Relaxed structures from a DFT study of interstitial H in amorphous In-Ga-Zn oxide (In:Ga:Zn = 5:1:3)

They can include metastable forms and reference structures, such as a clean host or a free molecule. Learned potentials proposed many of the starting structures, and made any amorphous part.

A periodic cell (Ga8HIn40O96Zn24, charge -1), relaxed in r2SCAN:
169
Lattice="12.9606 0 0 0 12.9606 0 0 0 12.9606" pbc="T T T"
O 7.019 2.13 0.087
O 10.54 2.226 0.085
Zn 8.005 11.56 0.182
In 11.456 0.304 0.434
In 2.269 7.02 0.442
In 6.381 4.043 0.465
O 1.933 4.869 0.476
O 4.617 5.236 0.688
Zn 11.249 3.907 0.764
O 8.997 9.728 0.827
O 4.678 10.223 0.837
O 0.403 0.933 0.879
O 6.713 7.609 0.916
Ga 3.44 3.684 0.954
O 10.517 5.727 1.085
O 9.868 12.19 1.15
O 11.706 9.055 1.542
Zn 0.793 11.791 1.476
O 2.661 12.355 1.46
O 0.574 6.862 1.705
O 7.155 12.332 1.705
In 6.06 1.128 1.903
Zn 11.586 7.131 1.949
Zn 3.09 9.571 1.902
Ga 10.418 10.458 1.881
O 4.996 2.975 1.993
O 3.473 7.551 2.144
O 12.485 3.443 2.192
O 7.177 4.907 2.291
In 5.397 6.392 2.339
Zn 1.016 1.804 2.448
In 0.927 4.908 2.371
In 7.845 8.749 2.44
Zn 5.58 11.258 2.397
Zn 9.008 0.353 2.499
O 2.391 3.258 2.523
Zn 9.114 5.448 2.493
O 1.482 10.356 2.728
O 11.959 11.345 2.729
O 11.011 1.236 3.076
O 7.821 1.774 3.138
O 4.903 0.076 3.354
O 8.844 7.122 3.44
O 9.511 9.87 3.431
O 4.043 10.348 3.479
In 12.822 9.446 3.578
O 6.792 10.251 3.571
In 2.846 12.104 3.591
Ga 11.453 2.895 3.663
Zn 7.151 3.527 3.708
O 10.132 4.182 3.804
O 6.163 7.666 3.782
O 1.111 0.539 3.914
O 11.715 7.553 3.885
In 4.014 3.412 3.968
In 2.628 7.147 4
O 4.269 5.529 4.091
O 1.233 5.606 4.277
In 11.465 12.508 4.321
O 9.39 12.549 4.369
O 5.736 2.545 4.819
In 5.228 9.341 4.806
O 1.132 8.294 4.933
In 10.082 8.357 4.872
In 8.216 10.96 4.947
Zn 8.364 1.156 4.998
O 12.73 2.92 5.043
In 7.501 6.828 5.212
O 7.502 4.707 5.316
O 11.567 10.009 5.327
Zn 12.774 6.882 5.389
In 5.227 0.359 5.457
Ga 0.64 1.351 5.518
O 2.729 3.175 5.554
O 3.771 8.003 5.557
O 8.152 8.89 5.612
O 3.322 12.504 5.603
In 9.616 4.486 5.775
O 7.209 12.73 5.859
In 1.178 4.432 6.045
O 12.204 0.208 6.106
O 9.514 6.63 6.193
O 8.768 2.482 6.3
In 4.453 6.084 6.311
O 12.271 5.377 6.434
O 5.614 10.328 6.564
O 1.284 10.61 6.689
In 6.55 3.219 6.763
O 2.377 6.207 6.942
O 6.216 7.11 6.881
In 2.098 8.563 6.888
Ga 12.506 10.062 6.92
O 1.624 1.418 7.058
O 4.826 4.298 7.194
Zn 7.231 9.435 7.235
O 5.23 1.478 7.264
Zn 3.6 2.691 7.256
O 8.733 10.78 7.31
In 2.132 12.343 7.377
O 0.006 8.336 7.508
Zn 7.887 12.504 7.718
O 9.944 4.421 7.832
Zn 11.612 12.952 7.973
O 11.556 10.972 8.217
O 1.098 4.099 8.309
In 9.604 6.556 8.331
In 9.387 2.424 8.432
In 11.999 4.566 8.359
O 9.629 0.332 8.545
O 3.227 9.046 8.564
Ga 9.925 10.206 8.581
In 4.781 10.463 8.557
O 7.339 2.946 8.69
O 10.352 8.447 8.707
O 3.675 12.194 8.694
O 11.72 2.518 8.904
O 0.443 12.938 8.941
In 2.389 5.728 8.998
In 6.206 7.17 9.021
O 6.546 9.215 9.047
O 6.477 12.008 8.965
In 1.112 2.018 9.064
O 3.248 2.235 9.193
In 5.039 0.757 9.267
O 7.876 5.974 9.277
O 4.393 6.296 9.354
O 11.294 6.088 9.616
In 12.4 8.094 9.559
O 1.318 7.2 9.997
Zn 7.261 10.799 10.19
In 7.51 4.189 10.333
O 9.34 10.661 10.303
O 0.519 9.864 10.511
Zn 9.642 12.646 10.462
O 9.325 2.903 10.602
In 2.493 8.892 10.59
Zn 3.887 3.095 10.792
In 0.256 11.94 10.77
O 2.797 4.795 10.862
In 11.458 2.503 11.033
O 4.158 10.186 11.014
O 0.675 2.444 11.115
O 11.391 0.298 11.176
O 5.513 4.228 11.224
Ga 4.491 5.876 11.202
O 6.136 7.135 11.26
Zn 6.32 0.88 11.549
O 2.101 12.599 11.507
O 11.834 7.963 11.622
O 8.171 0.058 11.695
Zn 1.096 4.282 11.747
O 9.109 7.444 11.744
In 10.797 6.212 11.807
Zn 9.055 9.35 11.844
O 12.019 4.479 11.935
O 3.681 7.417 11.929
O 7.131 10.124 11.947
Zn 8.778 1.891 12.29
O 7.944 4.969 12.32
In 5.396 8.932 12.29
Zn 1.715 1.281 12.428
Ga 7.562 6.771 12.389
O 3.321 2.412 12.585
In 3.568 11.629 12.608
In 12.835 9.35 12.716
H 4.315 1.097 12.836
O 12.594 11.418 12.833
O 4.947 0.326 12.938
O 1.912 9.081 12.936

A periodic cell (Ga8HIn40O96Zn24, charge -1), relaxed in HSE06:
169
Lattice="12.9606 0 0 0 12.9606 0 0 0 12.9606" pbc="T T T"
O 7.015 2.142 0.088
O 10.555 2.216 0.065
Zn 8.007 11.569 0.181
In 11.464 0.29 0.371
In 6.385 4.046 0.472
O 1.953 4.87 0.473
In 2.279 7.018 0.454
O 4.634 5.222 0.724
Zn 11.263 3.901 0.759
O 8.993 9.759 0.829
O 4.674 10.217 0.836
O 0.39 0.924 0.885
O 6.725 7.605 0.928
Ga 3.452 3.678 0.962
O 10.521 5.723 1.081
O 9.903 12.209 1.168
O 11.71 9.077 1.528
Zn 0.779 11.782 1.498
O 2.656 12.316 1.47
O 0.572 6.828 1.681
O 7.157 12.348 1.701
In 6.057 1.13 1.905
Zn 11.601 7.147 1.927
Zn 3.074 9.576 1.906
Ga 10.424 10.467 1.89
O 4.997 2.964 2.01
O 12.486 3.46 2.211
O 3.463 7.541 2.163
O 7.179 4.906 2.288
In 5.401 6.39 2.349
In 0.945 4.903 2.36
In 7.857 8.749 2.427
Zn 5.579 11.258 2.391
Zn 9.006 0.366 2.498
Zn 0.999 1.81 2.45
O 2.396 3.262 2.524
Zn 9.12 5.458 2.499
O 1.468 10.353 2.761
O 11.952 11.339 2.777
O 10.983 1.287 3.138
O 7.804 1.776 3.144
O 4.908 0.073 3.351
O 8.829 7.132 3.442
O 9.512 9.863 3.427
O 6.792 10.227 3.546
O 4.04 10.35 3.48
In 12.815 9.455 3.612
In 2.853 12.103 3.592
Ga 11.464 2.937 3.696
Zn 7.122 3.529 3.706
O 10.14 4.21 3.839
O 6.15 7.651 3.795
O 1.128 0.553 3.917
O 11.706 7.564 3.865
In 4.001 3.42 3.977
In 2.638 7.139 4.016
O 4.272 5.523 4.103
O 1.253 5.595 4.264
In 11.442 12.556 4.309
O 9.377 12.537 4.367
O 5.713 2.548 4.827
In 5.219 9.328 4.782
O 1.136 8.277 4.939
In 10.078 8.352 4.865
In 8.202 10.949 4.918
Zn 8.347 1.146 4.997
O 12.748 2.934 5.059
In 7.497 6.84 5.214
O 7.474 4.721 5.313
Zn 12.777 6.847 5.322
In 5.226 0.373 5.447
O 11.566 9.938 5.359
Ga 0.637 1.355 5.517
O 2.733 3.179 5.567
O 3.769 8.001 5.561
O 8.157 8.896 5.598
O 3.333 12.51 5.593
In 9.551 4.483 5.78
O 7.194 12.705 5.84
O 12.193 0.217 6.09
In 1.203 4.443 6.055
O 9.5 6.629 6.197
O 8.72 2.485 6.305
In 4.463 6.085 6.312
O 12.326 5.396 6.452
O 5.61 10.3 6.534
O 1.282 10.618 6.683
In 6.538 3.216 6.768
O 2.402 6.199 6.949
O 6.22 7.095 6.884
In 2.097 8.565 6.888
Ga 12.512 10.052 6.937
O 1.613 1.399 7.057
O 4.834 4.303 7.19
Zn 7.23 9.439 7.221
O 5.24 1.471 7.263
Zn 3.612 2.697 7.269
O 8.735 10.762 7.32
In 2.141 12.342 7.358
O 0.044 8.361 7.561
Zn 7.881 12.484 7.706
O 9.96 4.418 7.807
Zn 11.616 12.95 7.965
O 11.549 10.975 8.211
O 1.101 4.101 8.316
In 12.008 4.566 8.342
In 9.62 6.552 8.327
In 9.375 2.441 8.436
O 9.618 0.356 8.534
In 4.782 10.459 8.503
O 3.221 9.068 8.556
Ga 9.932 10.192 8.584
O 7.348 2.995 8.686
O 10.368 8.437 8.715
O 3.678 12.18 8.667
O 11.718 2.538 8.909
O 6.464 11.982 8.947
O 0.444 12.944 8.95
In 2.393 5.734 8.996
In 6.213 7.165 9.018
O 6.52 9.203 9.026
In 1.116 2.019 9.059
O 3.24 2.227 9.192
In 5.032 0.736 9.259
O 7.894 5.997 9.284
O 4.397 6.313 9.348
O 11.301 6.077 9.607
In 12.416 8.078 9.572
O 1.341 7.206 9.995
Zn 7.252 10.767 10.171
In 7.505 4.212 10.333
O 9.329 10.654 10.295
Zn 9.634 12.644 10.444
O 0.528 9.863 10.526
O 9.322 2.917 10.596
In 2.497 8.894 10.583
Zn 3.891 3.095 10.793
O 2.802 4.799 10.845
In 0.277 11.933 10.762
In 11.457 2.509 11.02
O 4.128 10.177 11.047
O 0.669 2.443 11.108
O 11.396 0.294 11.152
O 5.512 4.25 11.219
Ga 4.487 5.885 11.184
O 6.138 7.156 11.261
Zn 6.315 0.881 11.549
O 2.099 12.589 11.524
O 11.867 7.941 11.625
O 8.182 0.066 11.698
Zn 1.108 4.276 11.746
In 10.81 6.213 11.808
O 9.123 7.436 11.778
O 12.013 4.479 11.928
O 3.684 7.406 11.942
Zn 9.034 9.345 11.851
O 7.119 10.118 11.942
Zn 8.777 1.902 12.28
O 7.92 4.976 12.314
In 5.384 8.938 12.287
Zn 1.708 1.279 12.427
Ga 7.557 6.777 12.39
O 3.317 2.415 12.591
In 3.568 11.628 12.62
In 12.842 9.35 12.711
H 4.312 1.09 12.84
O 12.602 11.412 12.826
O 4.938 0.324 12.946
O 1.9 9.059 12.956

A periodic cell (Ga8In40O96Zn24), relaxed in r2SCAN:
168
Lattice="12.9606 0 0 0 12.9606 0 0 0 12.9606" pbc="T T T"
O 10.603 2.213 0.156
O 7.129 2.131 0.33
Zn 8.07 11.602 0.343
In 11.47 0.247 0.403
In 2.284 7.008 0.443
In 6.392 4.018 0.528
O 1.927 4.908 0.512
O 4.636 5.222 0.744
O 4.58 10.229 0.681
Zn 11.3 3.904 0.836
O 0.432 0.88 0.895
O 6.721 7.631 0.935
O 8.985 9.879 0.866
Ga 3.45 3.687 1.021
O 6.487 12.507 1.14
O 10.559 5.73 1.156
Zn 1.06 11.89 1.2
O 2.95 12.449 1.341
O 9.824 12.334 1.351
O 11.667 9.095 1.603
O 0.615 6.938 1.783
Zn 3.031 9.611 1.773
Zn 11.614 7.155 2.023
Ga 10.42 10.54 1.988
O 5.005 2.956 2.065
O 3.495 7.587 2.125
O 12.528 3.501 2.293
O 7.215 4.946 2.325
Zn 5.425 11.256 2.262
In 6.143 1.219 2.409
Zn 0.972 1.884 2.423
In 0.973 4.976 2.427
In 5.4 6.418 2.357
Zn 9.147 5.502 2.54
In 7.825 8.78 2.457
O 2.402 3.32 2.57
O 1.462 10.511 2.588
Zn 9.47 0.719 2.707
O 11.903 11.369 2.869
O 11.227 1.339 3.28
O 7.987 1.805 3.268
O 3.993 10.329 3.403
O 6.787 10.407 3.446
O 8.838 7.167 3.49
O 9.475 9.885 3.467
In 2.855 12.156 3.528
In 12.843 9.527 3.569
O 4.989 12.929 3.618
Ga 11.564 3.033 3.842
Zn 7.219 3.661 3.792
O 6.173 7.737 3.773
O 1.213 0.643 3.88
O 10.161 4.229 3.907
O 11.71 7.606 3.939
In 4.035 3.426 4.039
In 2.636 7.215 3.979
O 4.267 5.556 4.113
O 1.254 5.67 4.341
O 9.554 12.636 4.531
In 11.665 12.567 4.486
O 5.837 2.634 4.741
In 5.224 9.392 4.742
O 1.145 8.374 4.892
In 10.068 8.405 4.925
In 8.273 11.035 4.871
Zn 8.382 1.149 5.143
O 12.784 2.962 5.227
In 7.487 6.901 5.255
O 2.56 3.013 5.447
O 7.508 4.795 5.411
Zn 12.756 6.958 5.449
O 11.536 10.007 5.395
Ga 1.013 1.533 5.503
O 3.789 8.039 5.555
O 8.046 8.999 5.592
O 3.116 12.421 5.605
In 5.156 12.718 5.785
In 9.587 4.56 5.855
O 7.263 12.679 5.907
In 1.203 4.502 6.099
O 12.585 0.2 6.202
In 4.463 6.086 6.312
O 9.491 6.731 6.265
O 8.706 2.53 6.391
O 12.277 5.425 6.493
O 5.483 10.527 6.505
In 6.498 3.123 6.773
O 1.226 10.492 6.801
O 6.174 7.143 6.901
In 2.073 8.518 6.879
O 4.702 4.173 7.016
O 2.404 6.2 6.961
Ga 12.442 9.981 6.995
O 5.191 1.337 7.238
O 1.807 1.453 7.201
Zn 3.566 2.542 7.217
Zn 7.171 9.61 7.213
O 8.74 10.785 7.394
In 1.911 12.302 7.371
O 12.915 8.231 7.5
Zn 7.968 12.54 7.775
O 9.942 4.45 7.888
Zn 11.651 0.036 7.962
O 1.143 4.091 8.346
O 11.552 10.998 8.267
In 12.021 4.569 8.393
In 9.62 6.583 8.397
In 9.359 2.466 8.497
O 9.68 0.378 8.565
O 3.202 8.831 8.584
In 4.64 10.322 8.634
O 3.566 12.049 8.576
Ga 9.926 10.221 8.662
O 7.26 2.916 8.758
O 10.368 8.467 8.809
O 0.446 0.006 8.975
O 11.727 2.543 8.955
In 2.433 5.726 9.027
In 6.215 7.203 9.03
O 6.483 9.279 8.999
O 6.502 12.165 9.006
In 1.175 2.031 9.144
In 4.862 0.568 9.241
O 3.386 2.146 9.322
O 7.875 5.995 9.303
O 4.484 6.157 9.338
In 12.395 8.038 9.605
O 11.285 6.065 9.677
O 1.299 7.133 10.039
Zn 7.189 10.905 10.235
In 7.503 4.213 10.367
O 9.299 10.702 10.35
O 0.478 9.824 10.501
Zn 9.651 12.67 10.482
In 2.434 8.839 10.63
O 9.321 2.926 10.658
In 0.192 11.889 10.744
Zn 3.895 3.059 10.922
O 2.826 4.782 10.886
O 4.149 10.117 10.879
In 11.483 2.519 11.074
O 11.409 0.302 11.184
O 0.705 2.446 11.157
Ga 4.517 5.83 11.209
O 4.92 0.235 11.323
O 5.541 4.173 11.303
O 6.157 7.117 11.262
O 1.982 12.524 11.572
O 11.893 7.893 11.69
O 8.324 0.07 11.845
Zn 1.129 4.277 11.794
O 9.129 7.48 11.847
In 10.793 6.194 11.879
O 3.696 7.385 11.91
Zn 8.99 9.388 11.873
O 7.098 10.127 11.945
O 12.031 4.465 11.996
In 5.381 8.906 12.245
Zn 6.436 0.567 12.322
Zn 8.814 1.951 12.361
O 7.95 4.973 12.359
Ga 7.57 6.773 12.426
In 3.747 11.763 12.359
Zn 1.801 1.265 12.454
O 3.279 2.465 12.658
In 12.798 9.327 12.785
O 12.562 11.393 12.849
O 1.879 9.038 12.903
